Relaxed surfaces of NaBa2Y3Ag3Te9 (Cmcm)

Miller indices refer to the conventional cell with roughly a = 13.3 Å, b = 14.8 Å, c = 11.6 Å. A slab's termination, or an adsorbate's site, needn't be the most stable one. Unless it was free, the lattice is the bulk crystal's, which may come from another functional.

A (010) slab (12 Ag, 8 Ba, 4 Na, 36 Te and 12 Y atoms), relaxed in r2SCAN:
72
Lattice="11.4614 0 0 0 13.2583 0 0 0 30.9122" pbc="T T F"
Ba 2.865 4.32 8.426
Ba 2.865 8.938 8.426
Na 2.865 0 9.168
Te 0.549 6.629 9.469
Te 5.182 6.629 9.469
Te 0.578 2.182 9.576
Te 5.153 2.182 9.576
Te 0.578 11.076 9.576
Te 5.153 11.076 9.576
Te 8.596 0 10.371
Te 8.596 4.417 10.353
Te 8.596 8.841 10.353
Ag 2.865 6.629 11.035
Ag 2.865 2.314 11.247
Ag 2.865 10.945 11.247
Y 5.837 0 11.707
Y 11.355 0 11.707
Y 5.81 4.399 11.678
Y 11.382 4.399 11.678
Y 5.81 8.859 11.678
Y 11.382 8.859 11.678
Ag 8.596 2.215 12.077
Ag 8.596 6.629 12.057
Ag 8.596 11.043 12.077
Te 2.865 0 12.828
Te 2.865 4.558 12.873
Te 2.865 8.701 12.873
Te 6.371 6.629 13.742
Te 10.821 6.629 13.742
Te 6.348 2.206 13.782
Te 10.844 2.206 13.782
Te 6.348 11.052 13.782
Te 10.844 11.052 13.782
Na 8.596 0 15.162
Ba 8.596 4.362 15.431
Ba 8.596 8.897 15.431
Ba 2.865 2.267 15.482
Ba 2.865 10.991 15.482
Na 2.865 6.629 15.75
Te 0.618 4.423 17.13
Te 5.113 4.423 17.13
Te 0.618 8.835 17.13
Te 5.113 8.835 17.13
Te 0.641 0 17.17
Te 5.09 0 17.17
Te 8.596 2.072 18.039
Te 8.596 11.187 18.039
Te 8.596 6.629 18.084
Ag 2.865 4.414 18.835
Ag 2.865 8.844 18.835
Ag 2.865 0 18.855
Y 0.079 2.23 19.234
Y 5.651 2.23 19.234
Y 0.107 6.629 19.206
Y 5.624 6.629 19.206
Y 0.079 11.029 19.234
Y 5.651 11.029 19.234
Ag 8.596 4.315 19.665
Ag 8.596 8.943 19.665
Ag 8.596 0 19.878
Te 2.865 6.629 20.541
Te 2.865 2.212 20.559
Te 2.865 11.047 20.559
Te 6.309 4.447 21.336
Te 10.883 4.447 21.336
Te 6.309 8.811 21.336
Te 10.883 8.811 21.336
Te 6.28 0 21.443
Te 10.913 0 21.443
Na 8.596 6.629 21.744
Ba 8.596 2.309 22.486
Ba 8.596 10.949 22.486

A (011) slab (18 Ag, 12 Ba, 6 Na, 54 Te and 18 Y atoms), relaxed in r2SCAN:
108
Lattice="13.2583 0 0 0 19.0652 0 0 0 30.2282" pbc="T T F"
Ag 0 1.453 8.298
Ag 4.372 1.402 8.375
Ag 8.887 1.402 8.375
Te 6.629 18.999 8.712
Te 0 4.055 8.829
Te 4.374 4.073 8.812
Te 8.885 4.073 8.812
Te 2.145 18.973 8.799
Te 11.114 18.973 8.799
Te 6.629 14.225 9.623
Te 2.234 14.203 9.7
Te 11.024 14.203 9.7
Te 6.629 10.088 10.323
Y 6.629 2.657 10.423
Y 2.19 2.621 10.483
Y 11.069 2.621 10.483
Y 0 12.296 10.63
Y 4.429 12.253 10.618
Y 8.829 12.253 10.618
Ba 4.36 16.992 10.599
Ba 8.899 16.992 10.599
Te 2.197 10.162 10.734
Te 11.061 10.162 10.734
Na 0 16.891 10.716
Ba 4.333 7.508 10.755
Ba 8.926 7.508 10.755
Na 0 7.964 11.238
Te 6.629 5.312 12.121
Te 2.063 5.369 12.091
Te 11.195 5.369 12.091
Te 0 1.245 12.282
Te 4.441 1.348 12.261
Te 8.817 1.348 12.261
Ag 6.629 14.366 12.382
Ag 2.299 14.247 12.492
Ag 10.96 14.247 12.492
Ag 0 3.833 13.128
Ag 4.305 4.012 13.068
Ag 8.953 4.012 13.068
Te 2.206 16.909 13.374
Te 6.629 16.947 13.366
Te 11.052 16.909 13.374
Te 0 12.924 13.549
Te 4.542 12.871 13.554
Te 8.716 12.871 13.554
Te 4.429 8.151 14.341
Te 8.83 8.151 14.341
Te 0 8.166 14.357
Na 6.629 1.384 14.788
Ba 2.283 1.33 15.042
Ba 10.975 1.33 15.042
Y 2.224 6.087 15.114
Y 6.629 6.087 15.114
Y 11.035 6.087 15.114
Y 0 15.62 15.114
Y 4.426 15.62 15.114
Y 8.832 15.62 15.114
Ba 2.283 10.845 15.186
Ba 10.975 10.845 15.186
Na 6.629 10.791 15.44
Te 0 4.009 15.871
Te 4.429 4.024 15.887
Te 8.83 4.024 15.887
Te 0 18.316 16.68
Te 4.542 18.369 16.674
Te 8.716 18.369 16.674
Te 2.206 14.331 16.854
Te 6.629 14.293 16.862
Te 11.052 14.331 16.854
Ag 0 8.342 17.1
Ag 4.305 8.163 17.16
Ag 8.953 8.163 17.16
Ag 2.299 16.993 17.737
Ag 10.96 16.993 17.737
Ag 6.629 16.874 17.846
Te 0 10.93 17.947
Te 4.441 10.827 17.968
Te 8.817 10.827 17.968
Te 2.063 6.806 18.138
Te 11.195 6.806 18.138
Te 6.629 6.863 18.108
Na 0 4.211 18.99
Te 2.197 2.013 19.494
Te 11.061 2.013 19.494
Ba 4.333 4.667 19.473
Ba 8.926 4.667 19.473
Na 0 14.349 19.512
Ba 4.36 14.248 19.629
Ba 8.899 14.248 19.629
Y 0 18.944 19.598
Y 4.429 18.987 19.61
Y 8.829 18.987 19.61
Y 2.19 9.554 19.745
Y 11.069 9.554 19.745
Y 6.629 9.518 19.805
Te 6.629 2.087 19.905
Te 2.234 17.037 20.528
Te 11.024 17.037 20.528
Te 6.629 17.015 20.605
Te 0 8.12 21.399
Te 4.374 8.102 21.416
Te 8.885 8.102 21.416
Te 2.145 12.267 21.429
Te 11.114 12.267 21.429
Te 6.629 12.241 21.516
Ag 0 10.722 21.93
Ag 4.372 10.773 21.853
Ag 8.887 10.773 21.853

A (110) slab (12 Ag, 8 Ba, 4 Na, 36 Te and 12 Y atoms), relaxed in r2SCAN with the first 42 atoms held:
72
Lattice="10.0983 0 0 0 11.4614 0 0 0 35.2582" pbc="T T F"
Te 1.266 6.35 12.408
Te 1.266 10.842 12.408
Y 4.297 0 12.709
Y 4.297 5.731 12.709
Te 7.349 0.596 12.98
Te 7.349 5.134 12.98
Te 3.419 2.865 13.638
Ba 10.062 2.865 13.626
Ag 6.179 2.865 13.998
Ag 5.314 8.596 14.751
Ba 1.431 8.596 15.124
Te 8.074 8.596 15.111
Te 4.144 6.327 15.769
Te 4.144 10.865 15.769
Y 7.196 0 16.041
Y 7.196 5.731 16.041
Te 0.128 0.62 16.342
Te 0.128 5.111 16.342
Te 6.155 2.865 16.782
Na 2.614 2.865 17.1
Ag 8.891 2.865 17.357
Ag 8.265 8.596 17.901
Ba 4.409 8.596 18.546
Te 0.907 8.596 18.586
Te 7.076 6.35 19.084
Te 7.076 10.842 19.084
Y 0 0 19.376
Y 0 5.731 19.376
Te 3.023 0.62 19.667
Te 3.023 5.111 19.667
Ba 5.689 2.865 20.205
Te 9.191 2.865 20.165
Ag 1.833 2.865 20.85
Ag 1.207 8.596 21.394
Na 7.484 8.596 21.651
Te 3.944 8.596 21.969
Te 9.97 6.35 22.41
Te 9.97 10.842 22.41
Y 2.902 0 22.71
Y 2.902 5.731 22.71
Te 5.954 0.596 22.982
Te 5.954 5.134 22.982
Te 2.308 8.596 8.399
Ag 9.679 8.596 8.559
Ba 5.84 8.596 8.725
Te 8.446 6.233 8.914
Te 8.446 10.96 8.914
Y 1.302 5.81 9.526
Y 1.302 11.383 9.526
Te 4.357 0.582 9.656
Te 4.357 5.149 9.656
Te 0.522 2.865 9.934
Ba 7.082 2.865 10.124
Ag 3.208 2.865 10.835
Ag 2.544 8.596 11.22
Na 8.765 8.596 11.708
Te 5.293 8.596 11.991
Te 2.054 2.865 23.623
Ba 8.695 2.865 23.637
Ag 4.848 2.865 24.161
Ag 4.068 8.596 24.792
Ba 0.083 8.596 25.193
Te 6.721 8.596 25.627
Te 2.812 6.347 25.766
Te 2.812 10.845 25.766
Y 5.828 0.076 25.889
Y 5.828 5.655 25.889
Te 8.764 0.637 26.464
Te 8.764 5.094 26.464
Na 1.157 2.865 26.721
Te 4.657 2.865 26.954
Ag 7.345 2.865 27.058

A (130) slab (18 Ag, 12 Ba, 6 Na, 54 Te and 18 Y atoms), relaxed in r2SCAN with the first 60 atoms held:
108
Lattice="11.4614 0 0 0 21.2964 0 0 0 32.2835" pbc="T T F"
Ag 8.596 2.31 12.518
Te 2.865 4.7 12.521
Te 6.327 6.95 12.572
Te 10.865 6.95 12.572
Ba 2.865 11.647 12.642
Y 0 0 12.959
Y 5.731 0 12.959
Ba 8.596 9.649 13.276
Te 0.596 14.346 13.347
Te 5.134 14.346 13.347
Te 8.596 16.597 13.397
Ag 2.865 18.986 13.4
Te 2.865 0.43 14.082
Te 6.35 2.806 14.121
Te 10.842 2.806 14.121
Ag 8.596 19.283 14.175
Na 2.865 7.676 14.465
Y 0 17.168 14.54
Y 5.731 17.168 14.54
Ag 2.865 14.901 14.795
Ba 8.596 5.413 14.899
Te 8.596 12.705 14.888
Te 0.62 10.227 14.963
Te 5.111 10.227 14.963
Te 6.35 19.985 15.698
Te 10.842 19.985 15.698
Ba 2.865 3.503 15.762
Te 2.865 17.507 15.773
Ag 8.596 15.311 15.866
Y 0 13.044 16.12
Y 5.731 13.044 16.12
Na 8.596 1.24 16.196
Te 0.62 6.11 16.54
Te 5.111 6.11 16.54
Ag 2.865 10.929 16.486
Te 8.596 8.485 16.579
Ag 8.596 11.226 17.261
Te 2.865 13.615 17.264
Te 6.327 15.866 17.314
Te 10.865 15.866 17.314
Ba 2.865 20.563 17.385
Y 0 8.915 17.702
Y 5.731 8.915 17.702
Ba 8.596 18.564 18.018
Te 0.596 1.965 18.089
Te 5.134 1.965 18.089
Te 8.596 4.216 18.139
Ag 2.865 6.605 18.142
Te 2.865 9.346 18.825
Ag 8.596 6.902 18.917
Te 6.35 11.721 18.864
Te 10.842 11.721 18.864
Na 2.865 16.591 19.208
Y 0 4.787 19.283
Y 5.731 4.787 19.283
Ag 2.865 2.52 19.537
Te 8.596 0.324 19.63
Ba 8.596 14.328 19.641
Te 0.62 19.142 19.705
Te 5.111 19.142 19.705
Ba 2.865 3.096 8.316
Te 8.596 7.799 8.576
Te 0.567 5.537 8.666
Te 5.163 5.537 8.666
Ag 8.596 10.22 9.763
Y 5.838 8.278 9.974
Y 11.354 8.278 9.974
Te 8.596 3.67 10.134
Ag 2.865 6.176 10.097
Te 0.613 1.324 10.198
Te 5.118 1.324 10.198
Te 2.865 8.936 10.458
Na 2.865 20.396 10.511
Te 6.299 11.156 10.878
Te 10.893 11.156 10.878
Ag 8.596 6.353 11.005
Y 5.78 4.145 11.374
Y 11.412 4.145 11.374
Ba 2.865 16.044 11.405
Ag 2.865 2.032 11.739
Na 8.596 13.339 11.748
Te 0.602 18.487 11.775
Te 5.128 18.487 11.775
Te 8.596 20.87 11.825
Na 8.596 9.846 20.141
Ba 2.865 12.512 20.394
Te 2.865 5.141 20.5
Te 6.329 7.611 20.466
Te 10.863 7.611 20.466
Ag 8.596 2.921 20.615
Y 0.056 0.632 20.86
Y 5.674 0.632 20.86
Ag 2.865 19.769 21.325
Te 0.509 14.849 21.442
Te 5.222 14.849 21.442
Te 8.596 17.258 21.511
Te 2.865 1.202 22.008
Ag 8.596 20.023 21.957
Te 6.314 3.478 22.128
Te 10.878 3.478 22.128
Y 0.117 17.756 22.242
Y 5.614 17.756 22.242
Ba 8.596 6.014 22.344
Ag 2.865 15.843 22.322
Te 6.309 20.5 23.53
Te 10.883 20.5 23.53
Te 2.865 18.201 23.654
Ba 8.596 1.568 23.945
